Relaxed structures from a DFT study of interstitial H in a stack of amorphous HfO2 between TiN(111) electrodes with 5.2 more O per nm²

They can include metastable forms and reference structures, such as a clean host or a free molecule. Learned potentials proposed many of the starting structures, and made any amorphous part.

A periodic cell (HHf53N45O118Ti60, net moment 4.2 μB), relaxed in HSE06:
277
Lattice="10.79 0 0 0.415 10.782 0 -0.3295 0.1799 26.0816" pbc="T T T"
Ti 2.957 3.086 0.011
Ti 8.879 4.647 0.039
Ti 0.785 5.389 0.022
Ti 1.73 8.185 0.016
Ti 10.565 10.311 0.002
Ti 7.975 1.682 0.111
Ti 10.83 2.369 0.052
Ti 5.798 3.798 0.108
Ti 6.566 6.693 0.054
Ti 4.717 8.837 0.103
Ti 7.51 9.683 0.075
N 3.366 1.422 1.115
N 1.274 3.645 1.1
N 4.165 4.35 1.119
N 7.131 5.021 1.138
N 2.157 6.471 1.102
N 7.942 7.916 1.135
N 10.826 8.636 1.11
N 2.956 9.391 1.106
N 8.387 0.01 1.163
N 0.492 0.73 1.18
N 6.274 2.112 1.152
N 9.194 2.928 1.151
N 10.03 5.761 1.247
N 5.015 7.21 1.242
N 5.861 10.085 1.196
Ti 9.601 1.193 2.299
Ti 1.733 1.949 2.266
Ti 4.682 2.679 2.33
Ti 7.522 3.318 2.307
Ti 2.561 4.783 2.283
Ti 5.422 5.552 2.331
Ti 8.4 6.242 2.339
Ti 0.467 6.987 2.275
Ti 3.367 7.68 2.289
Ti 6.283 8.375 2.333
Ti 4.216 10.546 2.326
Ti 6.632 0.49 2.37
Ti 10.414 4.095 2.362
Ti 9.214 9.161 2.381
Ti 1.314 9.911 2.403
N 2.142 0.267 3.573
N 5.03 0.978 3.618
N 7.944 1.686 3.595
N 0.064 2.402 3.575
N 2.956 3.117 3.559
N 5.867 3.845 3.581
N 8.773 4.563 3.588
N 0.879 5.275 3.562
N 3.786 6.006 3.577
N 6.711 6.711 3.587
N 9.59 7.445 3.583
N 1.715 8.168 3.558
N 4.627 8.901 3.584
N 7.528 9.598 3.592
N 10.44 10.302 3.59
Ti 0.444 0.709 4.753
Ti 3.362 1.385 4.818
Ti 4.142 4.3 4.824
Ti 7.135 5.003 4.816
Ti 10.023 5.816 4.847
Ti 2.119 6.463 4.767
Ti 5.035 7.253 4.844
Ti 7.876 7.939 4.835
Ti 8.843 10.803 4.843
Ti 6.298 2.205 4.864
Ti 9.151 2.886 4.865
Ti 1.339 3.583 4.852
Ti 10.811 8.597 4.875
Ti 2.972 9.358 4.883
Ti 5.91 10.085 4.873
N 2.508 4.8 5.923
N 1.749 1.942 6.008
N 7.524 3.376 5.966
N 10.437 4.083 6.022
N 5.462 5.537 5.976
N 0.495 6.948 5.973
N 3.384 7.668 6.011
N 6.258 8.396 6.022
N 9.181 9.109 5.993
N 1.281 9.832 6.003
N 4.214 10.555 6.038
N 6.719 0.474 6.062
N 9.588 1.221 6.066
N 4.631 2.629 6.053
N 8.367 6.231 6.073
Ti 3.742 5.925 7.006
Ti 5.932 3.891 7.106
Ti 0.933 5.297 7.057
Ti 9.677 7.483 7.123
Ti 1.707 8.122 7.077
Ti 7.53 9.491 7.119
Ti 2.1 0.295 7.155
Ti 7.833 1.785 7.152
Ti 0.083 2.337 7.17
Ti 3.02 3.248 7.178
Ti 8.727 4.462 7.168
Ti 6.719 6.759 7.208
Ti 4.648 8.905 7.163
Ti 10.43 10.319 7.195
Ti 5.028 0.948 7.251
O 1.304 3.674 8.285
O 4.989 7.178 8.314
O 2.81 9.322 8.329
O 6.276 2.387 8.434
O 9.14 2.779 8.365
O 4.244 4.472 8.386
O 10.078 5.679 8.449
O 6.045 10.018 8.431
O 3.328 1.438 8.465
O 7.159 4.984 8.501
O 10.92 8.636 8.45
O 0.351 0.682 8.65
O 2.199 6.231 8.555
O 7.982 7.937 8.596
O 8.772 10.813 8.888
Hf 1.348 9.775 9.695
Hf 3.889 6.338 9.757
Hf 9.443 1.591 9.99
Hf 6.547 3.71 10.035
Hf 0.992 4.741 10.012
Hf 9.103 6.751 9.954
Hf 7.283 9.618 10.11
Hf 3.395 1.314 10.416
O 10.514 3.263 10.465
O 0.196 6.58 10.683
O 7.649 2.176 10.8
O 5.265 5.24 10.836
O 3.065 10.281 10.752
O 5.134 0.083 10.913
O 4.941 2.601 10.878
O 2.314 3.023 10.893
O 3.297 7.76 11.015
O 8.851 8.426 11.021
O 6.066 8.209 11.055
O 8.087 5.507 11.214
O 0.136 0.812 11.305
O 2.579 5.431 11.256
O 0.803 9.043 11.5
Hf 4.545 9.226 11.919
O 7.91 10.522 11.918
Hf 3.942 3.944 12.177
Hf 1.511 7.164 12.212
Hf 6.221 1.386 12.253
Hf 0.763 2.78 12.328
O 0.249 4.765 12.43
Hf 6.314 6.178 12.439
O 2.46 1.124 12.613
O 9.503 2.673 12.809
Hf 1.337 10.496 12.934
Hf 9.024 4.639 13.032
Hf 8.987 9.058 12.98
O 2.723 8.878 13.12
O 7.732 7.472 13.391
O 4.662 2.415 13.543
O 4.878 5.162 13.462
O 10.672 7.858 13.503
O 5.353 10.558 13.46
O 5.111 7.78 13.613
O 2.459 3.67 13.657
O 10.181 10.573 13.704
O 0.633 1.664 14.06
O 7.013 1.525 14.199
O 2.043 6.539 14.17
Hf 6.216 3.755 14.437
Hf 9.356 1.646 14.591
Hf 2.811 1.715 14.579
O 8.335 3.594 14.703
O 9.625 5.683 14.711
Hf 3.439 8.32 14.94
O 7.842 9.615 14.9
Hf 6.676 7.813 15.085
O 2.458 10.381 15.079
Hf 5.731 0.272 15.22
Hf 0.183 7.059 15.409
Hf 2.819 4.905 15.451
O 6.707 5.839 15.476
O 4.645 4.032 15.795
O 5.234 9.155 15.792
H 0.133 0.775 16.042
O 3.896 6.626 16.023
O 4.171 1.268 16.077
O 2.09 2.94 16.102
O 10.361 8.944 16.092
Hf 8.463 4.922 16.306
O 1.855 8.039 16.285
O 8.599 1.21 16.596
O 1.271 5.648 16.609
O 6.966 3.453 16.752
Hf 1.414 9.944 16.889
O 7.387 8.276 17.041
Hf 8.848 9.909 16.972
O 9.696 6.5 17.157
O 9.777 3.801 17.347
O 6.87 10.835 17.278
Hf 10.567 1.902 17.595
Hf 5.475 4.858 17.581
O 3.363 4.734 17.74
O 3.488 9.055 17.683
Hf 3.208 2.511 17.762
O 1.919 0.761 17.896
O 7.376 5.592 17.936
Hf 2.973 6.971 17.931
Hf 5.537 9.14 17.951
O 10.588 10.672 18.032
Hf 7.218 1.973 18.209
O 5.192 2.837 18.296
O 5.051 6.98 18.256
Hf 0.068 5.209 18.412
Hf 8.292 7.179 18.666
O 1.108 3.125 18.79
O 1.316 8.983 18.922
O 8.941 9.164 18.947
O 4.79 10.613 19.124
O 9.118 1.838 19.221
O 1.641 6.144 19.328
Hf 2.935 10.069 19.607
O 7.212 3.437 19.803
O 6.255 8.662 19.817
O 6.38 1.118 19.897
O 3.343 2.36 19.895
O 5.128 4.994 19.867
Hf 10.573 9.784 20.001
O 10.061 4.437 20.142
O 3.468 7.898 20.072
O 0.936 0.481 20.36
Hf 5.299 2.957 20.434
O 7.681 6.579 20.415
Hf 5.379 6.853 20.597
Hf 1.482 2.405 20.664
Hf 8.818 3.042 20.913
O 0.058 7.96 21.034
Hf 5.77 10.452 20.981
Hf 9.55 6.205 21.201
Hf 1.957 6.901 21.198
O 3.662 10.385 21.473
O 4.991 1.475 21.97
O -0.107 2.624 21.996
O 3.67 6.133 21.999
O 10.18 10.278 22.065
O 0.647 5.651 22.221
O 2.43 3.469 22.259
O 8.561 4.654 22.254
O 7.415 10.085 22.279
O 7.751 2.014 22.433
O 5.572 3.95 22.439
O 5.287 8.79 22.358
O 6.334 6.624 22.463
O 1.919 8.456 22.551
O 9.004 7.566 22.685
Hf 8.468 0.354 23.301
Hf 3.769 4.658 23.347
Hf 7.171 8.319 23.262
Hf 10.752 8.544 23.267
Hf 3.601 9.302 23.296
Hf 0.685 3.827 23.45
Hf 7.096 5.114 23.485
Hf 5.889 2.159 23.568
O 8.889 9.375 24.536
O 2.196 4.918 24.646
O 6.551 0.643 24.727
O 4.294 2.902 24.663
O 5.127 5.557 24.728
O 0.871 9.877 24.671
O 1.282 2.301 24.787
O 7.086 3.497 24.798
O 10.087 4.288 24.843
O 7.89 6.438 24.813
O 0.144 7.224 24.835
O 3.903 10.644 24.767
O 9.264 1.345 24.891
O 3.212 7.943 24.855
O 6.052 8.58 24.929
Ti 1.686 0.389 25.962
Ti 4.695 1.12 26.063
Ti 3.549 6.285 26.072
Ti 9.233 7.471 26.075

A periodic cell (Hf53N45O118Ti60, net moment 3.2 μB), relaxed in HSE06:
276
Lattice="10.79 0 0 0.415 10.782 0 -0.3295 0.1799 26.0816" pbc="T T T"
Ti 2.956 3.092 0.015
Ti 8.88 4.652 0.039
Ti 0.783 5.395 0.023
Ti 1.729 8.192 0.016
Ti 10.566 10.316 0
Ti 7.975 1.686 0.111
Ti 10.828 2.373 0.052
Ti 5.801 3.806 0.111
Ti 6.567 6.699 0.056
Ti 4.717 8.843 0.103
Ti 7.511 9.687 0.078
N 3.366 1.429 1.117
N 1.273 3.65 1.1
N 4.165 4.357 1.12
N 7.131 5.027 1.14
N 2.156 6.478 1.102
N 7.943 7.921 1.138
N 10.826 8.641 1.108
N 2.956 9.397 1.106
N 8.388 0.014 1.165
N 0.492 0.735 1.182
N 6.275 2.118 1.154
N 9.194 2.934 1.152
N 10.029 5.766 1.25
N 5.018 7.215 1.244
N 5.861 10.09 1.197
Ti 9.6 1.199 2.298
Ti 1.732 1.955 2.269
Ti 4.681 2.686 2.33
Ti 7.522 3.324 2.308
Ti 2.561 4.788 2.284
Ti 5.421 5.556 2.334
Ti 8.398 6.246 2.341
Ti 0.467 6.993 2.276
Ti 3.37 7.685 2.289
Ti 6.284 8.382 2.336
Ti 4.215 10.552 2.328
Ti 6.634 0.494 2.373
Ti 10.415 4.1 2.363
Ti 9.218 9.164 2.381
Ti 1.313 9.914 2.405
N 2.143 0.272 3.575
N 5.03 0.983 3.619
N 7.944 1.69 3.597
N 0.064 2.407 3.577
N 2.956 3.123 3.561
N 5.867 3.85 3.583
N 8.773 4.568 3.591
N 0.88 5.28 3.563
N 3.786 6.011 3.578
N 6.711 6.715 3.589
N 9.59 7.449 3.585
N 1.715 8.173 3.559
N 4.628 8.906 3.585
N 7.529 9.603 3.594
N 10.44 10.307 3.591
Ti 0.445 0.712 4.754
Ti 3.364 1.39 4.82
Ti 4.143 4.304 4.826
Ti 7.136 5.008 4.82
Ti 10.024 5.821 4.849
Ti 2.119 6.467 4.769
Ti 5.037 7.257 4.846
Ti 7.877 7.944 4.836
Ti 8.843 10.806 4.844
Ti 6.299 2.211 4.864
Ti 9.151 2.889 4.866
Ti 1.339 3.587 4.855
Ti 10.813 8.602 4.878
Ti 2.972 9.363 4.883
Ti 5.909 10.088 4.876
N 2.509 4.804 5.925
N 1.749 1.946 6.01
N 7.524 3.38 5.968
N 10.437 4.088 6.024
N 5.462 5.541 5.978
N 0.497 6.953 5.976
N 3.385 7.673 6.012
N 6.259 8.4 6.024
N 9.183 9.113 5.995
N 1.282 9.837 6.004
N 4.214 10.559 6.041
N 6.72 0.478 6.063
N 9.589 1.225 6.068
N 4.632 2.634 6.055
N 8.368 6.235 6.076
Ti 3.741 5.929 7.008
Ti 5.933 3.895 7.11
Ti 0.936 5.301 7.061
Ti 9.677 7.486 7.126
Ti 1.708 8.128 7.079
Ti 7.532 9.494 7.121
Ti 2.101 0.299 7.156
Ti 7.833 1.79 7.154
Ti 0.082 2.342 7.173
Ti 3.02 3.253 7.18
Ti 8.728 4.463 7.17
Ti 6.719 6.764 7.21
Ti 4.651 8.909 7.164
Ti 10.431 10.323 7.195
Ti 5.03 0.952 7.25
O 1.304 3.678 8.287
O 4.989 7.181 8.314
O 2.811 9.329 8.329
O 6.279 2.391 8.437
O 9.138 2.78 8.368
O 4.245 4.477 8.387
O 10.077 5.68 8.448
O 6.045 10.018 8.431
O 3.332 1.44 8.465
O 7.162 4.989 8.505
O 10.924 8.641 8.451
O 2.203 6.234 8.557
O 7.983 7.935 8.599
O 0.351 0.684 8.651
O 8.772 10.81 8.884
Hf 1.349 9.779 9.701
Hf 3.894 6.333 9.759
Hf 9.445 1.584 9.99
Hf 6.559 3.711 10.044
Hf 0.994 4.737 10.022
Hf 9.098 6.737 9.954
Hf 7.282 9.61 10.108
Hf 3.402 1.313 10.415
O 10.519 3.249 10.461
O 0.194 6.578 10.682
O 7.656 2.171 10.806
O 5.269 5.236 10.844
O 3.068 10.282 10.755
O 5.138 0.077 10.913
O 4.95 2.596 10.882
O 2.323 3.021 10.886
O 3.294 7.76 11.01
O 6.067 8.201 11.049
O 8.851 8.413 11.022
O 8.088 5.481 11.214
O 0.139 0.799 11.303
O 2.585 5.43 11.257
O 0.805 9.043 11.505
Hf 4.55 9.219 11.915
O 7.911 10.511 11.916
Hf 3.947 3.936 12.181
Hf 1.517 7.164 12.206
Hf 6.226 1.377 12.256
Hf 0.769 2.764 12.323
O 0.253 4.752 12.408
Hf 6.326 6.155 12.453
O 2.454 1.13 12.613
O 9.528 2.644 12.826
Hf 1.346 10.496 12.94
Hf 9.037 4.597 13.03
Hf 8.984 9.046 12.975
O 2.728 8.878 13.117
O 7.738 7.464 13.392
O 4.884 5.148 13.475
O 10.675 7.865 13.503
O 5.344 10.546 13.461
O 4.661 2.407 13.55
O 2.461 3.671 13.649
O 5.115 7.771 13.61
O 10.164 10.585 13.709
O 0.641 1.666 14.073
O 7.001 1.512 14.199
O 2.043 6.528 14.156
Hf 6.233 3.729 14.445
Hf 9.399 1.591 14.646
Hf 2.794 1.72 14.592
O 8.363 3.552 14.716
O 9.65 5.652 14.699
Hf 3.448 8.333 14.936
O 7.833 9.61 14.9
Hf 6.675 7.804 15.085
O 2.444 10.402 15.053
Hf 5.716 0.271 15.219
Hf 2.851 4.912 15.433
Hf 0.193 7.045 15.397
O 6.746 5.83 15.462
O 4.677 4.048 15.804
O 5.233 9.152 15.793
O 3.907 6.643 16.015
O 4.159 1.267 16.086
O 2.129 2.991 16.096
O 10.331 8.911 16.089
O 1.853 8.067 16.245
Hf 8.484 4.892 16.297
O 8.53 1.218 16.598
O 1.318 5.678 16.62
O 6.979 3.448 16.763
Hf 1.368 9.973 16.832
O 7.382 8.261 17.04
Hf 8.828 9.907 16.951
O 9.716 6.457 17.148
O 9.878 3.726 17.24
O 6.844 10.812 17.288
Hf 5.495 4.848 17.6
Hf 10.592 1.871 17.739
O 3.383 4.737 17.748
O 3.485 9.051 17.677
Hf 3.209 2.536 17.765
O 1.855 0.797 17.855
O 7.407 5.57 17.931
Hf 2.963 6.972 17.907
Hf 5.529 9.137 17.957
O 10.565 10.663 17.989
Hf 7.2 1.943 18.204
O 5.195 2.831 18.294
O 5.052 6.974 18.262
Hf 0.096 5.186 18.405
Hf 8.316 7.166 18.645
O 1.147 3.148 18.85
O 1.292 8.988 18.891
O 8.927 9.163 18.934
O 4.763 10.613 19.12
O 9.08 1.783 19.261
O 1.636 6.145 19.318
Hf 2.913 10.051 19.585
O 7.212 3.427 19.798
O 6.223 8.672 19.837
O 6.351 1.113 19.908
O 3.363 2.347 19.9
O 5.142 4.987 19.864
Hf 10.555 9.775 19.989
O 10.01 4.433 20.098
O 3.449 7.905 20.068
O 0.907 0.488 20.317
Hf 5.307 2.948 20.443
O 7.684 6.588 20.392
Hf 5.369 6.85 20.583
Hf 1.524 2.385 20.706
Hf 8.808 3.039 20.922
O 0.05 7.962 21.026
Hf 5.737 10.455 20.988
Hf 9.544 6.204 21.19
Hf 1.952 6.899 21.192
O 3.616 10.395 21.464
O 4.976 1.475 21.988
O -0.099 2.642 21.987
O 3.666 6.125 21.982
O 10.174 10.28 22.059
O 0.64 5.636 22.197
O 2.443 3.459 22.28
O 8.555 4.659 22.251
O 7.403 10.089 22.273
O 7.741 2.017 22.437
O 5.572 3.954 22.442
O 6.329 6.638 22.449
O 5.259 8.818 22.387
O 1.903 8.44 22.554
O 8.993 7.565 22.676
Hf 8.459 0.353 23.299
Hf 7.159 8.33 23.258
Hf 10.739 8.545 23.265
Hf 3.567 9.323 23.301
Hf 3.775 4.668 23.355
Hf 0.685 3.835 23.455
Hf 7.092 5.127 23.482
Hf 5.885 2.164 23.578
O 8.89 9.375 24.528
O 2.192 4.928 24.643
O 6.551 0.644 24.729
O 4.293 2.914 24.67
O 5.131 5.568 24.726
O 0.875 9.879 24.664
O 1.28 2.305 24.787
O 7.087 3.508 24.797
O 10.085 4.293 24.842
O 7.89 6.442 24.814
O 0.141 7.226 24.832
O 3.898 10.657 24.774
O 9.263 1.347 24.887
O 3.212 7.952 24.855
O 6.061 8.582 24.937
Ti 1.687 0.397 25.965
Ti 4.696 1.124 26.067
Ti 3.548 6.292 26.073
Ti 9.233 7.474 26.076
